Relaxed structures from a DFT study of the etch step (*O)3SiF + HF(g) → (*O)2SiF2 + *OH (HF breaking the Si-O back bond, with a neighbouring group of the surface as the proton's relay) on α-cristobalite SiO2(101) with 4.9 single silanols per nm²

They can include metastable forms and reference structures, such as a clean host or a free molecule. Learned potentials proposed many of the starting structures, and made any amorphous part.

A slab (F2H16O63Si32), relaxed in r2SCAN+rVV10 with the first 40 atoms held:
113
Lattice="12.8567 0 0 -2.0524 12.6918 0 0 0 22.5" pbc="T T F"
H 7.08 2.814 6
H 3.353 5.987 6
H -0.375 9.16 6
H 8.755 12.333 6
H 1.73 0.184 6.474
H 10.859 3.357 6.474
H 7.132 6.53 6.474
H 3.405 9.703 6.474
O 5.86 1.102 7.332
O 2.133 4.275 7.332
O 11.262 7.448 7.332
O 7.535 10.621 7.332
Si 6.589 2.542 7.355
Si 2.862 5.715 7.355
Si -0.866 8.888 7.355
Si 8.264 12.061 7.355
Si 2.254 0.295 7.843
O 9.267 0.518 7.774
Si 11.383 3.467 7.843
O 5.539 3.691 7.774
Si 7.656 6.64 7.843
O 1.812 6.864 7.774
Si 3.929 9.813 7.843
O 10.941 10.037 7.774
O 0 2.816 7.898
O 9.129 5.989 7.898
O 5.402 9.162 7.898
O 1.675 12.335 7.898
Si 5.232 0.017 8.345
O 2.383 1.84 8.29
Si 1.505 3.19 8.345
O 11.512 5.013 8.29
Si 10.634 6.363 8.345
O 7.785 8.186 8.29
Si 6.907 9.536 8.345
O 4.058 11.358 8.29
O 7.806 2.577 8.414
O 4.078 5.75 8.414
O 0.351 8.923 8.414
O 9.481 12.096 8.414
Si 9.109 1.722 8.847
Si 1.648 8.063 8.849
O 10.408 2.678 8.863
Si 5.378 4.893 8.854
O 6.679 5.85 8.863
O 2.952 9.018 8.865
Si 10.779 11.237 8.854
O -0.774 12.191 8.863
O 5.253 0.632 9.837
O 1.534 3.837 9.821
O 10.663 7.016 9.817
O 6.903 10.171 9.83
O 8.937 1.149 10.347
O 1.44 7.459 10.332
O 10.568 10.667 10.35
O 5.198 4.329 10.359
O 0.12 2.15 11.238
O 9.179 5.372 11.215
Si 4.588 0.412 11.289
Si 0.873 3.583 11.266
Si 9.984 6.776 11.254
O 5.464 8.542 11.303
Si 6.264 9.952 11.292
O 1.721 11.71 11.299
O 3.597 1.646 11.608
O -0.165 4.774 11.602
O 8.976 7.989 11.589
O 5.26 11.168 11.647
Si 9.437 1.396 11.867
Si 5.678 4.537 11.894
Si 1.915 7.672 11.864
Si 11.074 10.854 11.879
O 10.896 0.769 12.126
O 7.15 3.93 12.138
O 3.388 7.046 12.09
O -0.318 10.216 12.068
O 9.554 2.965 12.219
O 2.06 9.238 12.211
O 5.789 6.107 12.272
O -1.649 12.418 12.266
O 5.756 0.436 12.414
Si 12.45 1.116 12.378
O 2.035 3.624 12.392
Si 8.697 4.325 12.36
O 11.14 6.77 12.384
Si 4.915 7.455 12.37
O 7.438 9.97 12.398
Si 1.218 10.607 12.383
Si -0.401 5.902 12.743
Si 5.066 12.335 12.747
O 8.369 0.65 12.822
Si 3.356 2.764 12.756
O 4.628 3.759 12.847
O 0.873 6.896 12.826
Si 8.751 9.095 12.755
O 10.027 10.083 12.844
O -0.184 1.802 13.838
O 8.929 5.005 13.822
O 5.017 8.1 13.88
O 1.453 11.221 13.861
H 0.713 1.743 14.196
O 2.998 2.05 14.174
H 9.832 4.958 14.167
O -0.76 5.187 14.161
H 5.904 8.265 14.23
O 8.392 8.361 14.159
F 4.913 11.676 14.169
H -0.365 4.327 14.343
H 8.744 7.478 14.313
H 3.476 1.251 14.418
H 1.994 10.667 14.449
H 3.811 8.923 14.66
F 3.084 9.338 15.111

A slab (F2H16O63Si32), relaxed in r2SCAN+rVV10 with the first 40 atoms held:
113
Lattice="12.8567 0 0 -2.0524 12.6918 0 0 0 22.5" pbc="T T F"
H 7.08 2.814 6
H 3.353 5.987 6
H -0.375 9.16 6
H 8.755 12.333 6
H 1.73 0.184 6.474
H 10.859 3.357 6.474
H 7.132 6.53 6.474
H 3.405 9.703 6.474
O 5.86 1.102 7.332
O 2.133 4.275 7.332
O 11.262 7.448 7.332
O 7.535 10.621 7.332
Si 6.589 2.542 7.355
Si 2.862 5.715 7.355
Si -0.866 8.888 7.355
Si 8.264 12.061 7.355
Si 2.254 0.295 7.843
O 9.267 0.518 7.774
Si 11.383 3.467 7.843
O 5.539 3.691 7.774
Si 7.656 6.64 7.843
O 1.812 6.864 7.774
Si 3.929 9.813 7.843
O 10.941 10.037 7.774
O 0 2.816 7.898
O 9.129 5.989 7.898
O 5.402 9.162 7.898
O 1.675 12.335 7.898
Si 5.232 0.017 8.345
O 2.383 1.84 8.29
Si 1.505 3.19 8.345
O 11.512 5.013 8.29
Si 10.634 6.363 8.345
O 7.785 8.186 8.29
Si 6.907 9.536 8.345
O 4.058 11.358 8.29
O 7.806 2.577 8.414
O 4.078 5.75 8.414
O 0.351 8.923 8.414
O 9.481 12.096 8.414
Si 1.648 8.062 8.849
Si 10.776 11.238 8.848
Si 9.11 1.722 8.851
O 10.409 2.679 8.862
Si 5.378 4.891 8.854
O 6.679 5.848 8.861
O 2.949 9.023 8.866
O -0.771 12.186 8.867
O 1.537 3.86 9.806
O 10.679 7.024 9.812
O 6.916 10.169 9.831
O 5.216 0.612 9.851
O 5.204 4.304 10.349
O 1.442 7.466 10.336
O 10.545 10.664 10.34
O 8.958 1.159 10.358
O 0.206 2.127 11.233
O 9.219 5.357 11.197
Si 4.632 0.446 11.344
Si 0.903 3.589 11.257
Si 10.009 6.768 11.25
O 5.468 8.557 11.309
Si 6.287 9.95 11.299
O 1.785 11.727 11.463
O -0.175 4.742 11.602
O 8.994 7.971 11.592
O 3.633 1.66 11.694
O 5.308 11.187 11.652
Si 9.489 1.401 11.872
Si 5.711 4.544 11.873
Si 1.95 7.631 11.862
Si 11.071 10.836 11.858
O -0.318 10.166 11.993
O 10.958 0.785 12.109
O 7.182 3.918 12.102
O 3.425 7.022 12.052
O 9.593 2.969 12.236
O 5.845 6.117 12.201
Si 8.72 4.322 12.346
O 2.057 9.199 12.259
O -1.608 12.388 12.263
O 5.844 0.479 12.412
Si 12.514 1.106 12.374
O 2.078 3.687 12.355
O 11.171 6.768 12.377
Si 4.948 7.45 12.381
O 7.47 9.955 12.4
Si 1.196 10.548 12.379
Si -0.385 5.878 12.74
O 8.45 0.639 12.845
Si 3.378 2.831 12.799
O 0.907 6.851 12.823
Si 8.774 9.071 12.762
O 10.054 10.064 12.847
Si 5.131 12.346 12.761
O 4.671 3.799 12.86
O -0.106 1.786 13.833
O 8.93 5.031 13.8
O 5.024 8.025 13.888
O 1.283 11.085 13.941
H 0.809 1.804 14.152
O 2.947 2.222 14.231
H 9.824 4.973 14.166
O -0.752 5.182 14.164
H 8.687 7.398 14.246
O 8.469 8.334 14.174
F 4.954 11.68 14.174
H 5.883 8.254 14.257
H -0.347 4.332 14.367
H 1.024 10.449 14.614
H 3.54 1.596 14.69
H 2.045 12.241 14.707
F 4.441 0.28 15.223

A slab (F2H16O63Si32), relaxed in r2SCAN+rVV10 with the first 40 atoms held:
113
Lattice="12.8567 0 0 -2.0524 12.6918 0 0 0 22.5" pbc="T T F"
H 7.08 2.814 6
H 3.353 5.987 6
H -0.375 9.16 6
H 8.755 12.333 6
H 1.73 0.184 6.474
H 10.859 3.357 6.474
H 7.132 6.53 6.474
H 3.405 9.703 6.474
O 5.86 1.102 7.332
O 2.133 4.275 7.332
O 11.262 7.448 7.332
O 7.535 10.621 7.332
Si 6.589 2.542 7.355
Si 2.862 5.715 7.355
Si -0.866 8.888 7.355
Si 8.264 12.061 7.355
Si 2.254 0.295 7.843
O 9.267 0.518 7.774
Si 11.383 3.467 7.843
O 5.539 3.691 7.774
Si 7.656 6.64 7.843
O 1.812 6.864 7.774
Si 3.929 9.813 7.843
O 10.941 10.037 7.774
O 0 2.816 7.898
O 9.129 5.989 7.898
O 5.402 9.162 7.898
O 1.675 12.335 7.898
Si 5.232 0.017 8.345
O 2.383 1.84 8.29
Si 1.505 3.19 8.345
O 11.512 5.013 8.29
Si 10.634 6.363 8.345
O 7.785 8.186 8.29
Si 6.907 9.536 8.345
O 4.058 11.358 8.29
O 7.806 2.577 8.414
O 4.078 5.75 8.414
O 0.351 8.923 8.414
O 9.481 12.096 8.414
Si 1.648 8.062 8.848
Si 10.777 11.238 8.849
Si 9.11 1.722 8.851
O 10.409 2.679 8.862
Si 5.378 4.892 8.855
O 6.679 5.849 8.861
O 2.949 9.023 8.866
O -0.771 12.187 8.866
O 1.536 3.861 9.805
O 10.678 7.023 9.813
O 6.915 10.169 9.831
O 5.216 0.613 9.851
O 1.439 7.46 10.331
O 10.553 10.665 10.342
O 8.958 1.158 10.357
O 5.203 4.308 10.351
O 0.203 2.13 11.232
O 9.216 5.36 11.201
Si 4.629 0.448 11.344
Si 0.9 3.591 11.256
Si 10.008 6.77 11.252
O 5.468 8.556 11.31
Si 6.286 9.95 11.299
O 1.777 11.732 11.461
O -0.177 4.745 11.6
O 8.995 7.975 11.593
O 3.633 1.665 11.693
O 5.305 11.186 11.652
Si 9.488 1.401 11.872
Si 5.71 4.546 11.875
Si 1.949 7.628 11.856
Si 11.075 10.839 11.862
O 3.424 7.016 12.044
O -0.315 10.171 12.008
O 10.957 0.786 12.11
O 7.179 3.919 12.104
O 9.591 2.969 12.233
O 5.844 6.118 12.207
O 2.061 9.197 12.246
Si 8.719 4.322 12.347
O -1.608 12.393 12.263
O 5.842 0.479 12.411
Si 12.513 1.11 12.374
O 2.076 3.69 12.353
O 11.17 6.769 12.378
Si 4.944 7.45 12.38
O 7.468 9.957 12.4
Si 1.204 10.547 12.38
Si -0.386 5.88 12.739
O 8.448 0.638 12.844
Si 3.375 2.834 12.798
O 0.906 6.853 12.821
Si 8.774 9.076 12.763
O 10.052 10.069 12.847
Si 5.129 12.346 12.76
O 4.669 3.801 12.861
O -0.106 1.792 13.831
O 8.929 5.026 13.804
O 5.005 8.029 13.887
O 1.323 11.068 13.945
H 0.81 1.808 14.151
O 2.941 2.225 14.229
H 9.822 4.964 14.17
O -0.75 5.184 14.164
O 8.468 8.341 14.176
F 4.952 11.68 14.174
H 8.696 7.407 14.254
H 5.861 8.261 14.262
H -0.339 4.337 14.371
H 1.174 10.392 14.614
H 3.534 1.602 14.691
H 2.057 12.249 14.706
F 4.443 0.291 15.223

A slab (F2H16O63Si32), relaxed in r2SCAN+rVV10 with the first 40 atoms held:
113
Lattice="12.8567 0 0 -2.0524 12.6918 0 0 0 22.5" pbc="T T F"
H 7.08 2.814 6
H 3.353 5.987 6
H -0.375 9.16 6
H 8.755 12.333 6
H 1.73 0.184 6.474
H 10.859 3.357 6.474
H 7.132 6.53 6.474
H 3.405 9.703 6.474
O 5.86 1.102 7.332
O 2.133 4.275 7.332
O 11.262 7.448 7.332
O 7.535 10.621 7.332
Si 6.589 2.542 7.355
Si 2.862 5.715 7.355
Si -0.866 8.888 7.355
Si 8.264 12.061 7.355
Si 2.254 0.295 7.843
O 9.267 0.518 7.774
Si 11.383 3.467 7.843
O 5.539 3.691 7.774
Si 7.656 6.64 7.843
O 1.812 6.864 7.774
Si 3.929 9.813 7.843
O 10.941 10.037 7.774
O 0 2.816 7.898
O 9.129 5.989 7.898
O 5.402 9.162 7.898
O 1.675 12.335 7.898
Si 5.232 0.017 8.345
O 2.383 1.84 8.29
Si 1.505 3.19 8.345
O 11.512 5.013 8.29
Si 10.634 6.363 8.345
O 7.785 8.186 8.29
Si 6.907 9.536 8.345
O 4.058 11.358 8.29
O 7.806 2.577 8.414
O 4.078 5.75 8.414
O 0.351 8.923 8.414
O 9.481 12.096 8.414
Si 9.107 1.721 8.846
Si 1.648 8.062 8.849
O 10.409 2.675 8.863
Si 5.377 4.893 8.851
O 6.68 5.847 8.863
O 2.948 9.022 8.866
Si 10.779 11.239 8.85
O -0.771 12.19 8.864
O 5.264 0.637 9.836
O 1.558 3.829 9.825
O 10.65 7.007 9.824
O 6.904 10.165 9.833
O 8.925 1.135 10.338
O 5.185 4.308 10.344
O 1.436 7.461 10.332
O 10.576 10.684 10.352
O 0.15 2.117 11.21
Si 4.637 0.399 11.296
Si 0.904 3.549 11.268
O 9.23 5.361 11.278
Si 10.02 6.773 11.291
O 5.49 8.519 11.314
Si 6.298 9.919 11.308
O 1.799 11.675 11.315
O 3.604 1.591 11.639
O -0.133 4.727 11.623
O 9.024 7.984 11.657
O 5.289 11.133 11.683
Si 9.461 1.371 11.847
Si 5.721 4.521 11.859
Si 1.964 7.616 11.854
Si -1.752 10.857 11.871
O 7.178 3.86 12.048
O 3.439 6.995 12.017
O -0.28 10.209 12.024
O 10.922 0.72 12.055
O 9.596 2.934 12.202
O 5.85 6.079 12.238
O 2.091 9.185 12.24
Si 12.459 1.094 12.345
Si 1.256 10.55 12.34
O -1.593 12.416 12.288
O 5.804 0.426 12.415
O 2.062 3.548 12.403
Si 8.707 4.278 12.367
O 11.216 6.761 12.379
Si 4.958 7.419 12.39
O 7.488 9.953 12.391
O 8.416 0.624 12.828
Si 3.419 2.746 12.757
O 4.675 3.75 12.836
Si -0.352 5.866 12.76
O 0.941 6.839 12.831
Si 8.807 9.111 12.81
Si 5.11 12.315 12.762
O 10.089 10.098 12.857
O -0.24 1.811 13.804
O 8.793 4.866 13.869
O 5.157 7.959 13.894
O 1.522 11.045 13.885
H 1.37 11.962 14.134
H 0.611 1.705 14.241
O 3.205 1.986 14.192
H 9.651 5.13 14.22
O -0.678 5.155 14.183
F 4.925 11.699 14.199
H -0.48 4.216 14.258
H 4.495 8.537 14.309
O 8.641 8.475 14.281
H 7.78 8.113 14.511
H 2.602 10.069 14.715
H 3.69 2.328 14.946
F 3.167 9.419 15.115

A slab (F2H16O63Si32), relaxed in r2SCAN+rVV10 with the first 40 atoms held:
113
Lattice="12.8567 0 0 -2.0524 12.6918 0 0 0 22.5" pbc="T T F"
H 7.08 2.814 6
H 3.353 5.987 6
H -0.375 9.16 6
H 8.755 12.333 6
H 1.73 0.184 6.474
H 10.859 3.357 6.474
H 7.132 6.53 6.474
H 3.405 9.703 6.474
O 5.86 1.102 7.332
O 2.133 4.275 7.332
O 11.262 7.448 7.332
O 7.535 10.621 7.332
Si 6.589 2.542 7.355
Si 2.862 5.715 7.355
Si -0.866 8.888 7.355
Si 8.264 12.061 7.355
Si 2.254 0.295 7.843
O 9.267 0.518 7.774
Si 11.383 3.467 7.843
O 5.539 3.691 7.774
Si 7.656 6.64 7.843
O 1.812 6.864 7.774
Si 3.929 9.813 7.843
O 10.941 10.037 7.774
O 0 2.816 7.898
O 9.129 5.989 7.898
O 5.402 9.162 7.898
O 1.675 12.335 7.898
Si 5.232 0.017 8.345
O 2.383 1.84 8.29
Si 1.505 3.19 8.345
O 11.512 5.013 8.29
Si 10.634 6.363 8.345
O 7.785 8.186 8.29
Si 6.907 9.536 8.345
O 4.058 11.358 8.29
O 7.806 2.577 8.414
O 4.078 5.75 8.414
O 0.351 8.923 8.414
O 9.481 12.096 8.414
Si 10.777 11.238 8.849
Si 9.107 1.719 8.85
O 10.407 2.677 8.862
Si 5.378 4.891 8.856
O 6.681 5.844 8.862
Si 1.649 8.066 8.852
O 2.954 9.018 8.866
O -0.772 12.188 8.866
O 5.261 0.634 9.838
O 1.532 3.836 9.82
O 10.668 7.013 9.819
O 6.897 10.17 9.829
O 10.557 10.664 10.341
O 8.937 1.147 10.352
O 5.194 4.312 10.356
O 1.436 7.514 10.356
O 0.089 2.153 11.226
O 9.134 5.413 11.218
O 5.659 8.303 11.238
Si 4.594 0.421 11.282
Si 0.858 3.578 11.256
Si 9.982 6.793 11.256
Si 6.248 9.82 11.262
O 1.832 11.661 11.346
O 3.481 1.57 11.538
O -0.172 4.773 11.587
O 9.001 8.023 11.589
O 5.039 10.865 11.556
Si 9.441 1.427 11.861
Si 5.671 4.434 11.902
Si 1.939 7.669 11.887
Si 11.06 10.866 11.865
O 3.421 7.062 12.046
O -0.324 10.221 12.035
O 7.163 3.842 12.102
O 10.879 0.762 12.15
O 9.614 3.008 12.152
O -1.648 12.428 12.246
Si 8.691 4.321 12.333
O 2.035 9.223 12.348
H 4.483 10.607 12.3
O 5.706 0.604 12.434
Si 12.436 1.118 12.373
O 2.021 3.604 12.384
O 5.747 5.963 12.394
O 11.144 6.764 12.385
Si 4.97 7.374 12.38
O 7.413 9.972 12.378
Si 1.201 10.605 12.394
Si 3.305 2.677 12.713
Si -0.397 5.892 12.737
O 4.635 3.588 12.81
O 0.894 6.866 12.83
Si 8.738 9.124 12.75
O 10.016 10.117 12.847
O 8.364 0.772 12.864
Si 6.915 0.528 13.474
O -0.173 1.801 13.831
O 8.895 4.972 13.812
O 5.046 8.13 13.811
O 1.353 11.336 13.847
H 0.742 1.768 14.148
O 2.918 1.944 14.117
H 9.793 4.923 14.167
O -0.751 5.171 14.154
H 5.918 8.301 14.186
O 8.41 8.392 14.163
F 4.822 11.818 14.196
H 3.341 1.102 14.316
H -0.374 4.299 14.316
H 8.738 7.496 14.297
F 6.639 1.595 14.596
H 1.31 10.788 14.634

A slab (F2H16O63Si32), relaxed in r2SCAN+rVV10 with the first 40 atoms held:
113
Lattice="12.8567 0 0 -2.0524 12.6918 0 0 0 22.5" pbc="T T F"
H 7.08 2.814 6
H 3.353 5.987 6
H -0.375 9.16 6
H 8.755 12.333 6
H 1.73 0.184 6.474
H 10.859 3.357 6.474
H 7.132 6.53 6.474
H 3.405 9.703 6.474
O 5.86 1.102 7.332
O 2.133 4.275 7.332
O 11.262 7.448 7.332
O 7.535 10.621 7.332
Si 6.589 2.542 7.355
Si 2.862 5.715 7.355
Si -0.866 8.888 7.355
Si 8.264 12.061 7.355
Si 2.254 0.295 7.843
O 9.267 0.518 7.774
Si 11.383 3.467 7.843
O 5.539 3.691 7.774
Si 7.656 6.64 7.843
O 1.812 6.864 7.774
Si 3.929 9.813 7.843
O 10.941 10.037 7.774
O 0 2.816 7.898
O 9.129 5.989 7.898
O 5.402 9.162 7.898
O 1.675 12.335 7.898
Si 5.232 0.017 8.345
O 2.383 1.84 8.29
Si 1.505 3.19 8.345
O 11.512 5.013 8.29
Si 10.634 6.363 8.345
O 7.785 8.186 8.29
Si 6.907 9.536 8.345
O 4.058 11.358 8.29
O 7.806 2.577 8.414
O 4.078 5.75 8.414
O 0.351 8.923 8.414
O 9.481 12.096 8.414
Si 9.106 1.72 8.85
O 10.407 2.672 8.866
Si 5.379 4.893 8.851
O 6.678 5.85 8.86
Si 1.649 8.065 8.854
O 2.951 9.023 8.862
Si 10.779 11.237 8.851
O -0.773 12.191 8.862
O 5.27 0.619 9.85
O 1.519 3.852 9.813
O 10.647 7.035 9.811
O 6.955 10.15 9.827
O 8.906 1.122 10.349
O 5.208 4.298 10.34
O 10.568 10.674 10.347
O 1.451 7.5 10.353
H 5.374 11.977 10.758
O 0.017 2.244 11.234
Si 0.818 3.651 11.246
O 9.06 5.521 11.233
Si 9.935 6.881 11.246
Si 4.562 0.509 11.299
Si 6.224 10.017 11.264
O 5.41 8.626 11.367
O 5.196 11.268 11.388
O 1.725 11.794 11.384
O 3.531 1.741 11.515
O -0.191 4.875 11.545
O 8.98 8.141 11.555
Si 9.401 1.492 11.859
Si 5.66 4.572 11.873
Si 1.908 7.723 11.892
Si 11.046 10.928 11.874
O 9.566 3.085 12.038
O 3.37 7.101 12.145
O -0.346 10.296 12.1
O 10.834 0.835 12.176
O 7.124 3.954 12.171
O 5.77 6.149 12.172
O -1.686 12.505 12.198
Si 8.668 4.397 12.336
O 2.012 9.291 12.264
O 5.68 0.675 12.448
Si 12.397 1.186 12.373
O 1.966 3.675 12.386
O 11.09 6.838 12.382
Si 4.911 7.497 12.424
O 7.377 10.081 12.396
Si 1.193 10.671 12.421
Si 3.309 2.831 12.704
Si -0.442 5.971 12.715
Si 8.702 9.22 12.737
O 4.583 3.818 12.817
O 0.83 6.961 12.834
O 8.316 0.892 12.884
O 9.981 10.209 12.854
Si 6.883 0.53 13.488
O -0.192 1.841 13.839
O 8.952 4.973 13.828
O 5.065 8.019 13.944
O 1.4 11.309 13.902
O 2.963 2.103 14.118
H 9.875 4.959 14.121
O -0.806 5.218 14.114
O 8.356 8.466 14.134
H 0.716 1.779 14.166
F 4.856 11.806 14.166
H -0.372 4.379 14.304
H 8.801 7.639 14.338
H 5.947 8.251 14.256
H 3.609 1.507 14.508
H 1.602 10.711 14.624
F 6.565 1.542 14.656

A slab (F2H16O63Si32), relaxed in r2SCAN+rVV10 with the first 40 atoms held:
113
Lattice="12.8567 0 0 -2.0524 12.6918 0 0 0 22.5" pbc="T T F"
H 7.08 2.814 6
H 3.353 5.987 6
H -0.375 9.16 6
H 8.755 12.333 6
H 1.73 0.184 6.474
H 10.859 3.357 6.474
H 7.132 6.53 6.474
H 3.405 9.703 6.474
O 5.86 1.102 7.332
O 2.133 4.275 7.332
O 11.262 7.448 7.332
O 7.535 10.621 7.332
Si 6.589 2.542 7.355
Si 2.862 5.715 7.355
Si -0.866 8.888 7.355
Si 8.264 12.061 7.355
Si 2.254 0.295 7.843
O 9.267 0.518 7.774
Si 11.383 3.467 7.843
O 5.539 3.691 7.774
Si 7.656 6.64 7.843
O 1.812 6.864 7.774
Si 3.929 9.813 7.843
O 10.941 10.037 7.774
O 0 2.816 7.898
O 9.129 5.989 7.898
O 5.402 9.162 7.898
O 1.675 12.335 7.898
Si 5.232 0.017 8.345
O 2.383 1.84 8.29
Si 1.505 3.19 8.345
O 11.512 5.013 8.29
Si 10.634 6.363 8.345
O 7.785 8.186 8.29
Si 6.907 9.536 8.345
O 4.058 11.358 8.29
O 7.806 2.577 8.414
O 4.078 5.75 8.414
O 0.351 8.923 8.414
O 9.481 12.096 8.414
Si 10.779 11.239 8.85
Si 9.106 1.719 8.851
O 10.406 2.677 8.861
Si 5.378 4.891 8.854
O 6.679 5.846 8.862
Si 1.649 8.065 8.853
O 2.953 9.025 8.873
O -0.771 12.19 8.864
O 5.257 0.642 9.836
O 1.526 3.843 9.817
O 10.648 7.014 9.821
O 6.912 10.149 9.833
O 8.931 1.141 10.348
O 5.188 4.299 10.346
O 10.581 10.669 10.346
O 1.444 7.5 10.352
O 0.055 2.189 11.224
O 9.112 5.433 11.241
Si 4.588 0.446 11.284
Si 0.84 3.603 11.251
Si 9.958 6.814 11.263
O 5.587 8.366 11.274
Si 6.229 9.86 11.269
O 1.881 11.656 11.343
O 3.459 1.577 11.541
H 4.157 10.599 11.462
O -0.176 4.813 11.575
O 8.984 8.055 11.592
O 5.051 10.94 11.565
Si 9.426 1.423 11.861
Si 5.663 4.443 11.89
Si 1.937 7.667 11.886
Si 11.071 10.899 11.871
O 10.868 0.767 12.149
O 9.592 3.006 12.142
O 7.149 3.841 12.102
O 3.407 7.042 12.075
O -0.303 10.282 12.068
O -1.649 12.466 12.233
Si 8.675 4.321 12.342
O 5.758 5.983 12.34
O 2.068 9.234 12.293
O 5.693 0.648 12.437
Si 12.419 1.145 12.371
O 2.001 3.619 12.381
O 11.124 6.789 12.388
Si 4.954 7.379 12.404
O 7.4 10.027 12.371
Si 1.233 10.612 12.41
Si 3.288 2.697 12.71
Si -0.414 5.92 12.736
Si 8.724 9.173 12.741
O 4.614 3.614 12.8
O 0.87 6.904 12.833
O 10.015 10.151 12.839
O 8.356 0.742 12.856
Si 6.902 0.556 13.478
O -0.193 1.826 13.829
O 8.877 4.946 13.829
O 5.042 8.06 13.867
O 1.378 11.263 13.897
O 2.903 1.977 14.12
O -0.761 5.187 14.146
H 0.715 1.778 14.161
H 9.775 4.902 14.184
H 5.913 8.279 14.217
O 8.374 8.46 14.158
H -0.371 4.322 14.311
F 4.749 11.895 14.278
H 3.348 1.157 14.355
H 8.784 7.614 14.36
F 6.661 1.686 14.548
H 2.076 10.915 14.458

A slab (F2H16O63Si32), relaxed in r2SCAN+rVV10 with the first 40 atoms held:
113
Lattice="12.8567 0 0 -2.0524 12.6918 0 0 0 22.5" pbc="T T F"
H 7.08 2.814 6
H 3.353 5.987 6
H -0.375 9.16 6
H 8.755 12.333 6
H 1.73 0.184 6.474
H 10.859 3.357 6.474
H 7.132 6.53 6.474
H 3.405 9.703 6.474
O 5.86 1.102 7.332
O 2.133 4.275 7.332
O 11.262 7.448 7.332
O 7.535 10.621 7.332
Si 6.589 2.542 7.355
Si 2.862 5.715 7.355
Si -0.866 8.888 7.355
Si 8.264 12.061 7.355
Si 2.254 0.295 7.843
O 9.267 0.518 7.774
Si 11.383 3.467 7.843
O 5.539 3.691 7.774
Si 7.656 6.64 7.843
O 1.812 6.864 7.774
Si 3.929 9.813 7.843
O 10.941 10.037 7.774
O 0 2.816 7.898
O 9.129 5.989 7.898
O 5.402 9.162 7.898
O 1.675 12.335 7.898
Si 5.232 0.017 8.345
O 2.383 1.84 8.29
Si 1.505 3.19 8.345
O 11.512 5.013 8.29
Si 10.634 6.363 8.345
O 7.785 8.186 8.29
Si 6.907 9.536 8.345
O 4.058 11.358 8.29
O 7.806 2.577 8.414
O 4.078 5.75 8.414
O 0.351 8.923 8.414
O 9.481 12.096 8.414
Si 10.777 11.238 8.849
Si 9.107 1.72 8.85
O 10.407 2.677 8.862
Si 5.378 4.891 8.856
O 6.68 5.845 8.863
Si 1.649 8.066 8.853
O 2.954 9.019 8.867
O -0.771 12.189 8.866
O 5.258 0.633 9.838
O 1.531 3.837 9.82
O 10.663 7.014 9.819
O 6.905 10.161 9.831
O 10.557 10.668 10.342
O 8.937 1.15 10.352
O 5.19 4.307 10.353
O 1.439 7.514 10.358
O 0.087 2.156 11.225
O 9.127 5.412 11.213
Si 4.591 0.425 11.283
Si 0.855 3.581 11.255
Si 9.972 6.794 11.254
O 5.621 8.325 11.254
Si 6.235 9.831 11.261
O 1.829 11.663 11.347
O 3.479 1.574 11.536
O 5.036 10.894 11.529
O -0.174 4.779 11.583
O 8.988 8.024 11.583
Si 9.435 1.427 11.864
Si 5.666 4.436 11.898
Si 1.931 7.671 11.892
Si 11.053 10.869 11.868
O -0.329 10.225 12.04
O 7.157 3.843 12.102
O 3.408 7.057 12.069
H 4.341 10.559 12.106
O 10.876 0.766 12.151
O 9.605 3.008 12.161
Si 8.683 4.323 12.333
O 2.036 9.23 12.343
O -1.655 12.43 12.253
O 5.701 0.601 12.438
Si 12.432 1.123 12.374
O 2.017 3.607 12.384
O 5.746 5.969 12.375
O 11.131 6.763 12.385
Si 4.958 7.374 12.394
O 7.402 9.98 12.376
Si 1.195 10.609 12.396
Si 3.302 2.68 12.713
Si -0.407 5.894 12.737
Si 8.724 9.127 12.744
O 4.628 3.595 12.81
O 0.876 6.878 12.832
O 10.006 10.117 12.843
O 8.36 0.76 12.86
Si 6.912 0.516 13.475
O -0.178 1.812 13.831
O 8.885 4.985 13.808
O 5.043 8.103 13.837
O 1.349 11.338 13.85
H 0.736 1.779 14.15
O 2.917 1.943 14.115
H 9.782 4.937 14.165
O -0.755 5.165 14.15
H 5.917 8.3 14.195
O 8.395 8.39 14.155
F 4.818 11.817 14.212
H 3.33 1.094 14.304
H -0.398 4.281 14.295
H 8.707 7.487 14.278
F 6.642 1.597 14.587
H 1.343 10.789 14.636
